Relaxed point defects in YZr4N6 (Cmcm)

Each is one defect in a periodic cell, named by the atoms that it adds and removes. Nearby atoms may have rearranged, and its site needn't be the most stable one. Unless it was free, the lattice is the bulk crystal's, which may come from another functional.

Ir in place of one Y atom (IrN60Y9Zr40, net moment 0.9 μB), relaxed in r2SCAN:
110
Lattice="-8.007 -5.357 0 0 -10.714 0 0 -21.428 16.3619" pbc="T T T"
Zr -6.411 -14.694 0.764
Zr -4.798 -9.348 0.769
Zr -1.596 -9.337 0.764
Zr -3.209 -3.991 0.769
Zr 0 -3.925 0.778
N 0 -7.803 1.138
N -4.824 -13.187 1.282
N -1.605 -13.177 1.312
N -6.402 -7.82 1.312
N -3.183 -7.83 1.282
Zr -6.457 -11.867 2.202
Zr -1.55 -6.51 2.202
Zr -3.248 -11.899 2.273
Zr 0 -11.746 2.339
Zr -4.759 -6.542 2.273
N -6.315 -15.795 2.515
N -1.692 -10.438 2.515
N -3.218 -15.719 2.576
N -4.789 -10.362 2.576
N 0 -4.942 2.57
Y -6.377 -19.861 4.09
N -4.792 -18.212 4.09
Y -4.944 -14.544 4.09
Y -1.63 -14.504 4.09
N -3.215 -12.855 4.09
N 0 -12.804 4.09
N -6.112 -12.619 4.09
Y -3.063 -9.187 4.09
Ir 0 -7.854 4.09
N -1.895 -7.262 4.09
N -4.789 -21.076 5.605
N -3.218 -15.719 5.605
N 0 -15.656 5.611
N -6.315 -15.795 5.666
N -1.692 -10.438 5.666
Zr 0 -11.746 5.842
Zr -4.759 -17.256 5.908
Zr -3.248 -11.899 5.908
Zr -6.457 -22.581 5.979
Zr -1.55 -17.224 5.979
N -6.402 -18.534 6.869
N -3.183 -18.544 6.899
N -4.824 -13.187 6.899
N -1.605 -13.177 6.869
N 0 -18.517 7.043
Zr -4.798 -20.062 7.412
Zr -1.596 -20.051 7.417
Zr -6.411 -14.694 7.417
Zr -3.209 -14.705 7.412
Zr 0 -14.639 7.403
N -6.403 -21.418 8.207
N -3.216 -21.43 8.24
N 0 -21.436 8.204
N -4.791 -16.073 8.24
N -1.604 -16.061 8.207
Zr -4.804 -22.848 8.992
Zr -1.607 -22.839 8.966
Zr -6.4 -17.482 8.966
Zr -3.203 -17.491 8.992
Zr 0 -17.485 8.996
N 0 -13.617 9.548
N -6.398 -24.338 9.587
N -3.202 -24.333 9.557
N -4.805 -18.976 9.557
N -1.609 -18.981 9.587
Zr -4.807 -25.668 10.452
Zr -6.407 -20.307 10.455
Zr -3.2 -20.311 10.452
Zr 0 -20.308 10.456
Zr -1.6 -14.95 10.455
N -6.405 -27.166 10.801
N -4.816 -21.803 10.811
N -1.602 -21.809 10.801
N -3.191 -16.446 10.811
N 0 -16.422 10.826
N -6.407 -30.071 12.271
Y -4.805 -28.412 12.271
N -4.794 -24.726 12.271
N -1.6 -24.714 12.271
Y -6.402 -23.061 12.271
Y -3.202 -23.055 12.271
Y 0 -23.049 12.271
N -3.213 -19.369 12.271
N 0 -19.368 12.271
Y -1.605 -17.704 12.271
N -6.405 -27.166 13.742
N -3.191 -27.16 13.732
N 0 -27.136 13.717
N -4.816 -21.803 13.732
N -1.602 -21.809 13.742
Zr -6.407 -31.021 14.088
Zr -3.2 -31.025 14.091
Zr -4.807 -25.668 14.091
Zr -1.6 -25.664 14.088
Zr 0 -20.308 14.087
N -4.805 -29.69 14.986
N -1.609 -29.695 14.956
N -6.398 -24.338 14.956
N -3.202 -24.333 14.986
N 0 -24.331 14.995
Zr 0 -28.199 15.547
Zr -4.804 -33.562 15.55
Zr -6.4 -28.196 15.577
Zr -3.203 -28.205 15.55
Zr -1.607 -22.839 15.577
N -6.403 -32.132 16.336
N -3.216 -32.144 16.303
N -4.791 -26.787 16.303
N -1.604 -26.775 16.336
N 0 -21.436 16.339

Ir in place of one Zr atom (IrN60Y10Zr39), relaxed in r2SCAN:
110
Lattice="-8.007 -5.357 0 0 -10.714 0 0 -21.428 16.3619" pbc="T T T"
N -8.005 -16.09 0.034
N -6.402 -10.713 0
N -1.6 -5.356 0
Zr -6.409 -14.676 0.79
Zr -8.005 -9.319 0.789
Zr -4.803 -9.311 0.793
Zr -1.593 -9.319 0.79
Zr -3.199 -3.954 0.793
N -8.005 -13.165 1.338
N -4.802 -13.163 1.34
N -3.2 -7.806 1.34
N -1.602 -13.168 1.35
N -6.4 -7.811 1.35
Zr -8.005 -17.213 2.256
Zr -6.405 -11.861 2.268
Zr -3.202 -11.857 2.265
Zr -4.8 -6.499 2.265
Zr -1.597 -6.504 2.268
N -6.401 -15.696 2.613
N -3.2 -15.699 2.614
N -8.005 -10.346 2.618
N -4.802 -10.342 2.613
N -1.601 -10.339 2.613
Y -6.401 -19.835 4.096
N -8.005 -18.148 4.095
N -4.801 -18.145 4.093
Y -8.005 -14.477 4.105
Y -4.804 -14.474 4.103
Y -1.601 -14.478 4.097
N -6.405 -12.787 4.102
N -3.201 -12.787 4.093
Y -3.198 -9.117 4.102
N -1.597 -7.43 4.102
N -8.005 -21.067 5.584
N -4.804 -21.06 5.582
N -6.398 -15.692 5.584
N -3.198 -15.703 5.582
N -1.605 -10.335 5.584
Zr -6.397 -22.573 5.942
Zr -8.005 -17.226 5.916
Zr -4.808 -17.215 5.922
Zr -1.606 -17.216 5.942
Zr -3.195 -11.858 5.922
N -6.402 -18.531 6.831
N -3.2 -18.52 6.846
N -4.803 -13.163 6.846
N -1.601 -13.174 6.831
N -8.005 -23.883 6.872
Zr -8.005 -20.039 7.398
Zr -4.805 -20.014 7.401
Zr -1.593 -20.034 7.429
Zr -6.41 -14.677 7.43
Zr -3.197 -14.657 7.401
N -8.005 -16.097 8.133
N -6.408 -21.447 8.207
N -3.199 -21.43 8.201
N -4.804 -16.072 8.202
N -1.595 -16.091 8.207
Zr -8.005 -22.884 9.029
Zr -4.766 -22.806 8.982
Zr -1.567 -22.81 8.977
Zr -6.436 -17.453 8.977
Zr -3.237 -17.449 8.983
N -3.208 -24.326 9.526
N -8.006 -18.973 9.533
N -4.794 -18.97 9.527
N -1.62 -18.947 9.55
N -6.382 -24.303 9.55
Ir -8.004 -25.718 10.199
Zr -6.397 -20.276 10.447
Zr -1.606 -14.92 10.447
Zr -4.869 -25.648 10.472
Zr -3.136 -20.29 10.472
N -6.409 -27.143 10.797
N -8.005 -21.802 10.808
N -4.775 -21.776 10.8
N -1.593 -21.784 10.796
N -3.228 -16.419 10.8
N -8.005 -24.813 12.138
Y -8.005 -28.291 12.217
Y -6.413 -23.052 12.247
Y -1.589 -17.696 12.247
N -6.415 -30.038 12.266
Y -4.803 -28.379 12.306
N -4.794 -24.7 12.284
N -1.587 -24.682 12.266
Y -3.199 -23.022 12.306
N -3.209 -19.343 12.284
N -8.005 -32.52 13.735
N -3.198 -27.151 13.749
N -4.804 -21.794 13.749
N -6.399 -27.151 13.754
N -1.603 -21.794 13.753
Zr -8.005 -25.605 14.003
Zr -6.408 -30.993 14.082
Zr -3.201 -30.993 14.107
Zr -4.801 -25.636 14.107
Zr -1.594 -25.636 14.082
N -8.005 -29.697 15.034
N -4.805 -29.683 15.012
N -1.59 -29.681 14.99
N -6.413 -24.324 14.99
N -3.197 -24.326 15.012
Zr -8.004 -33.541 15.559
Zr -4.806 -33.533 15.567
Zr -6.413 -28.177 15.566
Zr -3.196 -28.176 15.567
Zr -1.59 -22.82 15.566
N -3.199 -32.136 16.357
N -4.803 -26.779 16.357

Ir in place of one N atom (IrN59Y10Zr40), relaxed in r2SCAN:
110
Lattice="-8.007 -5.357 0 0 -10.714 0 0 -21.428 16.3619" pbc="T T T"
Zr -6.405 -14.66 0.751
Zr -8.005 -9.33 0.768
Zr -4.823 -9.325 0.757
Zr -1.635 -9.285 0.752
Zr -3.209 -3.967 0.778
N -6.394 -7.832 1.154
N -4.806 -13.164 1.326
N -1.61 -13.186 1.347
N -3.216 -7.812 1.313
N -0.018 -7.8 1.314
Zr -0.084 -11.777 1.986
Zr -6.419 -11.884 2.249
Zr -4.805 -6.507 2.183
Zr -3.228 -11.859 2.257
Zr -1.605 -6.513 2.262
N -3.213 -15.708 2.612
N -6.391 -15.644 2.558
N -4.811 -10.363 2.597
N -1.658 -10.331 2.554
N -0.013 -4.977 2.612
Y -6.379 -19.957 4.091
N -4.807 -18.216 4.091
Ir -6.736 -17.125 4.091
Y -4.795 -14.465 4.091
Y -1.608 -14.514 4.091
N -6.416 -12.798 4.091
N -3.157 -12.808 4.091
Y -0.047 -9.156 4.091
Y -3.227 -9.126 4.091
N -1.626 -7.441 4.091
N -4.811 -21.077 5.586
N -3.213 -15.708 5.571
N -0.013 -15.691 5.571
N -6.391 -15.645 5.625
N -1.658 -10.331 5.629
Zr -6.419 -22.598 5.934
Zr -1.605 -17.227 5.921
Zr -3.228 -11.859 5.925
Zr -4.805 -17.221 5.999
Zr -0.084 -11.777 6.196
N -1.61 -13.186 6.836
N -3.216 -18.526 6.87
N -0.018 -18.514 6.868
N -4.807 -13.164 6.857
N -6.394 -18.546 7.028
Zr -8.005 -20.044 7.415
Zr -4.823 -20.039 7.426
Zr -1.635 -19.999 7.431
Zr -6.405 -14.66 7.431
Zr -3.209 -14.681 7.405
N -6.416 -21.442 8.195
N -3.218 -21.434 8.224
N -0.009 -21.431 8.21
N -4.799 -16.079 8.205
N -1.609 -16.074 8.199
Zr -4.811 -22.836 8.987
Zr -1.634 -22.844 9.03
Zr -6.403 -17.506 9.001
Zr -3.208 -17.475 8.997
Zr -0.01 -17.48 8.985
N -6.413 -24.344 9.536
N -3.208 -24.343 9.532
N -1.609 -18.983 9.547
N -4.798 -18.984 9.578
N -0.02 -13.628 9.568
Zr -8.005 -25.659 10.455
Zr -4.811 -25.662 10.455
Zr -6.415 -20.303 10.46
Zr -3.217 -20.292 10.452
Zr -1.605 -14.944 10.455
N -6.408 -27.151 10.825
N -4.814 -21.814 10.807
N -1.6 -21.808 10.811
N -0.009 -16.455 10.805
N -3.21 -16.45 10.81
N -6.413 -30.077 12.272
Y -4.808 -28.402 12.272
N -4.807 -24.713 12.272
N -1.619 -24.718 12.272
Y -6.412 -23.039 12.272
Y -3.215 -23.036 12.272
Y -0.004 -23.046 12.272
N -3.2 -19.363 12.272
N -0.002 -19.359 12.272
Y -1.606 -17.685 12.272
N -6.408 -27.151 13.719
N -3.21 -27.164 13.734
N -0.009 -27.169 13.74
N -4.814 -21.814 13.738
N -1.6 -21.808 13.733
Zr -6.415 -31.017 14.084
Zr -3.217 -31.006 14.093
Zr -8.005 -25.659 14.09
Zr -4.811 -25.662 14.09
Zr -1.604 -25.658 14.09
N -4.798 -29.698 14.967
N -1.609 -29.697 14.997
N -6.413 -24.344 15.009
N -3.208 -24.343 15.012
N -0.02 -24.342 14.977
Zr -6.403 -28.22 15.543
Zr -3.208 -28.189 15.548
Zr -1.634 -22.844 15.515
Zr -4.811 -33.55 15.558
Zr -0.01 -28.194 15.56
N -6.416 -32.155 16.35
N -3.218 -32.148 16.32
N -4.799 -26.793 16.339
N -1.609 -26.788 16.346
N -0.009 -21.431 16.334
